Relaxed crystal structures

RbAcMg2S4 (R-3m), relaxed in r2SCAN+rVV10:
{"group": "R-3m", "cell": {"a": 4.217, "c": 43.231}, "sites": [["Ac", "3a", 0, 0, 0], ["Rb", "3b", 0, 0, 0.5], ["Mg", "6c", 0, 0, 0.2395], ["S", "6c", 0, 0, 0.2956], ["S", "6c", 0, 0, 0.1126]]}

RbYMg2S4 (R-3m), relaxed in r2SCAN+rVV10:
{"group": "R-3m", "cell": {"a": 4.011, "c": 42.972}, "sites": [["Y", "3a", 0, 0, 0], ["Rb", "3b", 0, 0, 0.5], ["Mg", "6c", 0, 0, 0.243], ["S", "6c", 0, 0, 0.2996], ["S", "6c", 0, 0, 0.1112]]}

RbYMg2Se4 (R-3m), relaxed in r2SCAN+rVV10:
{"group": "R-3m", "cell": {"a": 4.181, "c": 44.893}, "sites": [["Y", "3a", 0, 0, 0], ["Rb", "3b", 0, 0, 0.5], ["Mg", "6c", 0, 0, 0.2424], ["Se", "6c", 0, 0, 0.2993], ["Se", "6c", 0, 0, 0.1123]]}

RbLuMg3Se5 (P3m1), relaxed in r2SCAN+rVV10:
{"group": "P3m1", "cell": {"a": 4.147, "c": 18.369}, "sites": [["Lu", "1a", 0, 0, 0], ["Se", "1b", "1/3", "2/3", 0.0806], ["Mg", "1b", "1/3", "2/3", 0.2201], ["Se", "1a", 0, 0, 0.268], ["Mg", "1a", 0, 0, 0.4074], ["Se", "1c", "2/3", "1/3", 0.4607], ["Rb", "1b", "1/3", "2/3", 0.5938], ["Se", "1a", 0, 0, 0.7272], ["Mg", "1c", "2/3", "1/3", 0.7802], ["Se", "1c", "2/3", "1/3", 0.9195]]}

RbLuMgSe3 (Cmcm), relaxed in r2SCAN+rVV10:
{"group": "Cmcm", "cell": {"a": 4.152, "b": 15.088, "c": 10.893}, "sites": [["Rb", "4c", 0, 0.7414, 0.25], ["Lu", "4a", 0, 0, 0], ["Mg", "4c", 0, 0.4604, 0.25], ["Se", "8f", 0, 0.3774, 0.0506], ["Se", "4c", 0, 0.0596, 0.25]]}

RbLuMg3Se5 (P63mc), relaxed in r2SCAN+rVV10:
{"group": "P6_3mc", "cell": {"a": 4.151, "c": 36.683}, "sites": [["Lu", "2a", 0, 0, 0], ["Se", "2b", "1/3", "2/3", 0.0403], ["Mg", "2b", "1/3", "2/3", 0.1102], ["Se", "2a", 0, 0, 0.1337], ["Mg", "2a", 0, 0, 0.2035], ["Se", "2b", "1/3", "2/3", 0.2301], ["Rb", "2b", "1/3", "2/3", 0.7968], ["Se", "2a", 0, 0, 0.3635], ["Mg", "2b", "1/3", "2/3", 0.39], ["Se", "2b", "1/3", "2/3", 0.4597]]}

RbLuMg3Se5 (P63mc), relaxed in r2SCAN:
{"group": "P6_3mc", "cell": {"a": 4.17, "c": 36.831}, "sites": [["Lu", "2a", 0, 0, 0], ["Se", "2b", "1/3", "2/3", 0.0401], ["Mg", "2b", "1/3", "2/3", 0.11], ["Se", "2a", 0, 0, 0.1335], ["Mg", "2a", 0, 0, 0.2031], ["Se", "2b", "1/3", "2/3", 0.2296], ["Rb", "2b", "1/3", "2/3", 0.7967], ["Se", "2a", 0, 0, 0.3638], ["Mg", "2b", "1/3", "2/3", 0.3902], ["Se", "2b", "1/3", "2/3", 0.4599]]}

RbLuMg3Se5 (R3m), relaxed in r2SCAN+rVV10:
{"group": "R3m", "cell": {"a": 4.155, "c": 54.739}, "sites": [["Lu", "3a", 0, 0, 0], ["Se", "3a", 0, 0, 0.3602], ["Mg", "3a", 0, 0, 0.407], ["Se", "3a", 0, 0, 0.0895], ["Mg", "3a", 0, 0, 0.1364], ["Se", "3a", 0, 0, 0.4857], ["Mg", "3a", 0, 0, 0.5326], ["Se", "3a", 0, 0, 0.8836], ["Rb", "3a", 0, 0, 0.2617], ["Se", "3a", 0, 0, 0.6389]]}

RbLuMg3Se5 (R3m), relaxed in r2SCAN+rVV10:
{"group": "R3m", "cell": {"a": 4.163, "c": 108.955}, "sites": [["Lu", "3a", 0, 0, 0], ["Se", "3a", 0, 0, 0.3468], ["Mg", "3a", 0, 0, 0.3703], ["Se", "3a", 0, 0, 0.0449], ["Mg", "3a", 0, 0, 0.0684], ["Se", "3a", 0, 0, 0.4097], ["Mg", "3a", 0, 0, 0.4332], ["Se", "3a", 0, 0, 0.1078], ["Mg", "3a", 0, 0, 0.1314], ["Se", "3a", 0, 0, 0.4727], ["Mg", "3a", 0, 0, 0.4962], ["Se", "3a", 0, 0, 0.1708], ["Mg", "3a", 0, 0, 0.1943], ["Se", "3a", 0, 0, 0.5365], ["Rb", "3a", 0, 0, 0.8923], ["Se", "3a", 0, 0, 0.2476], ["Lu", "3a", 0, 0, 0.5948], ["Se", "3a", 0, 0, 0.942], ["Rb", "3a", 0, 0, 0.2974], ["Se", "3a", 0, 0, 0.6527]]}
